Relaxed structures: Fd-3m LaRh2(111) on P63/mmc C(0001)

4 cells of LaRh2(111) on 19 of C(0001), with [1-10] along [7-810]; the film is strained by −0.8% and −0.8% in the plane and +0.8% along its normal. The learned potential PET-MAD placed the film on the substrate, for up to three pairs of terminations. DFT then relaxed up to 6 Å on each side of the interface, with the rest of the substrate held and the rest of the film rigid, and the same atoms of each slab alone.

The strained slab of Fd-3m LaRh2(111) alone (24 La and 48 Rh atoms), relaxed in r2SCAN+rVV10:
72
Lattice="-1.228 -10.6348 0 8.596 -6.3809 0 0 0 25.6" pbc="T T F"
Rh 4.513 -14.268 6.588
Rh 0.215 -11.077 6.588
Rh 5.127 -8.95 6.588
Rh 0.829 -5.76 6.588
La 6.35 -11.777 6.885
La 2.052 -8.586 6.885
La 6.964 -6.459 6.885
La 2.666 -3.269 6.885
Rh 6.056 -14.436 8.667
Rh 3.894 -12.833 8.673
Rh 1.758 -11.245 8.667
Rh 4.195 -10.187 8.668
Rh -0.404 -9.642 8.673
Rh 6.67 -9.119 8.667
Rh 4.508 -7.515 8.673
Rh -0.103 -6.997 8.668
Rh 2.372 -5.928 8.667
Rh 4.809 -4.87 8.668
Rh 0.21 -4.325 8.673
Rh 0.511 -1.679 8.668
La 6.353 -11.777 10.317
La 2.055 -8.586 10.317
La 6.967 -6.459 10.317
La 2.669 -3.269 10.317
Rh 7.583 -14.621 10.873
Rh 3.285 -11.43 10.873
Rh 8.197 -9.303 10.873
Rh 3.899 -6.113 10.873
La 4.514 -14.262 11.43
La 0.216 -11.072 11.43
La 5.128 -8.945 11.43
La 0.83 -5.755 11.43
Rh 6.661 -15.855 13.101
Rh 6.974 -13.197 13.108
Rh 2.363 -12.665 13.101
Rh 4.817 -11.601 13.098
Rh 7.275 -10.538 13.101
Rh 2.676 -10.007 13.108
Rh 0.519 -8.411 13.098
Rh 7.588 -7.88 13.108
Rh 2.977 -7.348 13.101
Rh 5.431 -6.284 13.098
Rh 3.29 -4.689 13.108
Rh 1.133 -3.094 13.098
La 4.512 -14.259 14.74
La 0.214 -11.069 14.74
La 5.126 -8.942 14.74
La 0.828 -5.752 14.74
Rh 6.354 -11.778 15.372
Rh 2.056 -8.588 15.372
Rh 6.968 -6.461 15.372
Rh 2.67 -3.271 15.372
La 7.581 -14.614 15.772
La 3.284 -11.423 15.772
La 8.195 -9.296 15.772
La 3.898 -6.106 15.772
Rh 5.427 -13.038 17.519
Rh 7.917 -11.96 17.512
Rh 5.739 -10.34 17.515
Rh 1.129 -9.848 17.519
Rh 3.619 -8.769 17.512
Rh 6.041 -7.721 17.519
Rh 1.441 -7.149 17.515
Rh 8.531 -6.642 17.512
Rh 6.353 -5.022 17.515
Rh 1.743 -4.53 17.519
Rh 4.233 -3.452 17.512
Rh 2.055 -1.832 17.515
La 7.589 -14.604 18.978
La 3.291 -11.413 18.978
La 8.203 -9.286 18.978
La 3.905 -6.096 18.978

The interface (152 C, 24 La and 48 Rh atoms), relaxed in r2SCAN+rVV10:
224
Lattice="-1.228 -10.6348 0 8.596 -6.3809 0 0 0 38.4" pbc="T T F"
C 7.349 -15.602 6.517
C 6.121 -14.893 6.517
C 3.665 -13.475 6.517
C 6.121 -13.475 6.517
C 2.437 -12.766 6.517
C 4.893 -12.766 6.517
C 7.349 -12.766 6.517
C -0.019 -11.348 6.517
C 2.437 -11.348 6.517
C 4.893 -11.348 6.517
C 7.349 -11.348 6.517
C 1.209 -10.639 6.517
C 3.665 -10.639 6.517
C 6.121 -10.639 6.517
C 1.209 -9.221 6.517
C 3.665 -9.221 6.517
C 6.121 -9.221 6.517
C -0.019 -8.512 6.517
C 2.437 -8.512 6.517
C 4.893 -8.512 6.517
C 7.349 -8.512 6.517
C -0.019 -7.094 6.517
C 2.437 -7.094 6.517
C 4.893 -7.094 6.517
C 7.349 -7.094 6.517
C 1.209 -6.386 6.517
C 3.665 -6.386 6.517
C 6.121 -6.386 6.517
C 8.577 -6.386 6.517
C 1.209 -4.967 6.517
C 3.665 -4.967 6.517
C 6.121 -4.967 6.517
C -0.019 -4.259 6.517
C 2.437 -4.259 6.517
C 4.893 -4.259 6.517
C -0.019 -2.84 6.517
C 2.437 -2.84 6.517
C 1.209 -2.132 6.517
C 6.134 -14.891 10.02
C 4.906 -14.182 10.021
C 7.362 -14.182 10.021
C 2.45 -12.764 10.02
C 4.906 -12.764 10.02
C 7.362 -12.764 10.02
C 1.222 -12.055 10.021
C 3.678 -12.055 10.021
C 6.134 -12.055 10.021
C 1.222 -10.637 10.02
C 3.678 -10.637 10.02
C 6.134 -10.637 10.02
C -0.006 -9.928 10.021
C 2.45 -9.928 10.021
C 4.906 -9.928 10.021
C 7.362 -9.928 10.021
C -0.006 -8.51 10.02
C 2.45 -8.51 10.02
C 4.906 -8.51 10.02
C 7.362 -8.51 10.02
C 1.222 -7.801 10.021
C 3.678 -7.801 10.021
C 6.134 -7.801 10.021
C 1.222 -6.383 10.02
C 3.678 -6.383 10.02
C 6.134 -6.383 10.02
C 8.59 -6.383 10.02
C -0.006 -5.674 10.021
C 2.45 -5.674 10.021
C 4.906 -5.674 10.021
C 7.362 -5.674 10.021
C -0.006 -4.256 10.02
C 2.45 -4.256 10.02
C 4.906 -4.256 10.02
C 1.222 -3.547 10.021
C 3.678 -3.547 10.021
C 1.222 -2.129 10.02
C -0.006 -1.42 10.021
C 7.389 -15.537 13.386
C 6.159 -14.828 13.385
C 3.706 -13.409 13.392
C 6.162 -13.411 13.39
C 2.477 -12.699 13.396
C 4.934 -12.699 13.392
C 7.39 -12.699 13.388
C 0.02 -11.282 13.389
C 2.477 -11.283 13.402
C 4.933 -11.283 13.402
C 7.391 -11.282 13.393
C -1.21 -10.573 13.39
C 1.248 -10.574 13.399
C 3.704 -10.574 13.406
C 6.161 -10.574 13.399
C 1.248 -9.158 13.397
C 3.703 -9.157 13.409
C 6.161 -9.158 13.4
C 0.02 -8.446 13.389
C 2.474 -8.446 13.403
C 4.931 -8.449 13.404
C 7.388 -8.448 13.394
C 0.022 -7.03 13.39
C 2.477 -7.03 13.397
C 4.933 -7.032 13.397
C 7.388 -7.031 13.39
C 1.248 -6.318 13.392
C 3.705 -6.32 13.396
C 6.16 -6.32 13.391
C 1.251 -4.902 13.387
C 3.707 -4.904 13.391
C 6.16 -4.904 13.386
C 0.023 -4.192 13.389
C 2.478 -4.193 13.388
C 4.933 -4.191 13.39
C 0.022 -2.775 13.389
C 2.477 -2.776 13.389
C 1.249 -2.064 13.391
C 6.189 -14.917 16.703
C 4.963 -14.211 16.71
C 7.414 -14.204 16.704
C 2.503 -12.791 16.741
C 4.962 -12.797 16.714
C 7.419 -12.789 16.716
C 1.279 -12.079 16.741
C 6.195 -12.081 16.726
C -1.177 -10.663 16.715
C 0.05 -9.952 16.715
C 7.418 -9.954 16.748
C 0.044 -8.532 16.692
C 7.42 -8.537 16.739
C 1.281 -7.819 16.73
C 6.195 -7.827 16.744
C 1.276 -6.404 16.725
C 3.73 -6.407 16.75
C 6.195 -6.407 16.694
C 0.049 -5.697 16.715
C 2.506 -5.699 16.734
C 4.963 -5.697 16.707
C 7.424 -5.697 16.699
C 0.047 -4.283 16.695
C 2.507 -4.283 16.692
C 4.96 -4.281 16.714
C 1.28 -3.572 16.655
C 3.736 -3.573 16.714
C 1.276 -2.153 16.693
C 0.05 -1.443 16.712
C 3.733 -12.082 16.752
C 1.277 -10.665 16.763
C 3.73 -10.662 16.805
C 6.192 -10.663 16.766
C 2.507 -9.952 16.804
C 4.964 -9.953 16.809
C 2.507 -8.533 16.793
C 4.963 -8.539 16.804
C 3.737 -7.824 16.798
La 5.006 -11.837 19.447
La 0.76 -8.878 19.445
La 5.445 -6.699 19.445
La 1.29 -3.413 19.451
Rh 6.811 -16.206 21.027
Rh 4.652 -14.597 21.029
Rh 7.139 -13.53 21.018
Rh 2.527 -13.015 21.021
Rh 0.346 -11.416 21.012
Rh 7.452 -10.887 21.014
Rh 2.83 -10.334 21.014
Rh 5.268 -9.294 21.021
Rh 7.739 -8.2 21.014
Rh 3.137 -7.697 21.02
Rh 0.967 -6.098 21.026
Rh 3.445 -5.007 21.007
La 4.97 -11.94 22.714
La 0.671 -8.732 22.711
La 5.602 -6.612 22.71
La 1.291 -3.426 22.707
Rh 6.206 -14.769 23.173
Rh 1.904 -11.583 23.171
Rh 6.822 -9.455 23.172
Rh 2.52 -6.258 23.172
La 3.752 -9.098 23.783
La -0.55 -5.906 23.778
La 4.365 -3.787 23.778
La 0.072 -0.592 23.778
Rh 5.597 -13.349 25.399
Rh 3.44 -11.754 25.39
Rh 5.898 -10.69 25.393
Rh 1.299 -10.159 25.399
Rh -0.858 -8.563 25.39
Rh 6.211 -8.032 25.399
Rh 1.6 -7.5 25.393
Rh 4.054 -6.436 25.39
Rh 6.512 -5.373 25.393
Rh 1.913 -4.841 25.399
Rh -0.244 -3.246 25.39
Rh 2.214 -2.183 25.393
La 3.751 -9.099 27.067
La -0.547 -5.909 27.067
La 4.365 -3.782 27.067
La 0.067 -0.591 27.067
Rh 4.977 -11.933 27.608
Rh 0.679 -8.743 27.608
Rh 5.591 -6.616 27.608
Rh 1.293 -3.425 27.608
La 6.206 -14.772 28.236
La 1.908 -11.581 28.236
La 6.82 -9.454 28.236
La 2.522 -6.264 28.236
Rh 4.063 -13.162 29.826
Rh 6.499 -12.12 29.824
Rh 4.377 -10.526 29.833
Rh -0.235 -9.972 29.826
Rh 2.201 -8.93 29.824
Rh 4.677 -7.845 29.826
Rh 0.079 -7.335 29.833
Rh 7.113 -6.803 29.824
Rh 4.991 -5.208 29.833
Rh 0.379 -4.654 29.826
Rh 2.815 -3.612 29.824
Rh 0.693 -2.018 29.833
La 6.208 -14.774 31.654
La 1.91 -11.583 31.654
La 6.822 -9.456 31.654
La 2.524 -6.266 31.654
Rh 3.747 -9.09 31.874
Rh -0.55 -5.9 31.874
Rh 4.362 -3.773 31.874
Rh 0.064 -0.583 31.874

The strained slab of Fd-3m LaRh2(111) alone (24 La and 48 Rh atoms), relaxed in r2SCAN+rVV10:
72
Lattice="-1.228 -10.6348 0 8.596 -6.3809 0 0 0 25.6" pbc="T T F"
La 4.809 -11.74 6.634
La 0.501 -8.55 6.634
La 5.4 -6.434 6.633
La 1.118 -3.223 6.632
Rh 6.871 -16.087 8.059
Rh 4.607 -14.609 8.129
Rh 7.013 -13.376 8.136
Rh 2.575 -12.896 8.058
Rh 0.311 -11.417 8.126
Rh 7.493 -10.771 8.057
Rh 2.717 -10.185 8.136
Rh 5.227 -9.299 8.124
Rh 7.627 -8.057 8.137
Rh 3.197 -7.579 8.053
Rh 0.927 -6.109 8.124
Rh 3.326 -4.864 8.136
La 4.968 -11.884 9.838
La 0.671 -8.694 9.837
La 5.588 -6.565 9.837
La 1.286 -3.38 9.835
Rh 6.199 -14.734 10.274
Rh 1.902 -11.544 10.274
Rh 6.815 -9.417 10.274
Rh 2.516 -6.226 10.274
La 3.748 -9.06 10.889
La -0.552 -5.872 10.889
La 4.361 -3.745 10.89
La 0.066 -0.557 10.891
Rh 5.596 -13.333 12.512
Rh 3.438 -11.738 12.502
Rh 5.897 -10.674 12.505
Rh 1.298 -10.143 12.512
Rh -0.86 -8.547 12.502
Rh 6.21 -8.016 12.512
Rh 1.599 -7.484 12.505
Rh 4.052 -6.42 12.502
Rh 6.511 -5.357 12.505
Rh 1.912 -4.825 12.512
Rh -0.246 -3.23 12.502
Rh 2.213 -2.166 12.505
La 3.75 -9.083 14.179
La -0.548 -5.893 14.179
La 4.364 -3.766 14.179
La 0.066 -0.575 14.179
Rh 4.975 -11.917 14.72
Rh 0.677 -8.727 14.72
Rh 5.589 -6.6 14.72
Rh 1.291 -3.409 14.72
La 6.204 -14.756 15.349
La 1.906 -11.565 15.349
La 6.818 -9.438 15.349
La 2.52 -6.248 15.349
Rh 4.062 -13.146 16.938
Rh 6.497 -12.104 16.936
Rh 4.375 -10.51 16.945
Rh -0.236 -9.956 16.938
Rh 2.2 -8.914 16.936
Rh 4.676 -7.829 16.938
Rh 0.077 -7.319 16.945
Rh 7.112 -6.787 16.936
Rh 4.989 -5.192 16.945
Rh 0.378 -4.638 16.938
Rh 2.814 -3.596 16.936
Rh 0.691 -2.002 16.945
La 6.206 -14.758 18.767
La 1.908 -11.567 18.767
La 6.82 -9.44 18.767
La 2.522 -6.25 18.767
Rh 3.746 -9.074 18.986
Rh -0.552 -5.884 18.986
Rh 4.36 -3.757 18.986
Rh 0.062 -0.567 18.986
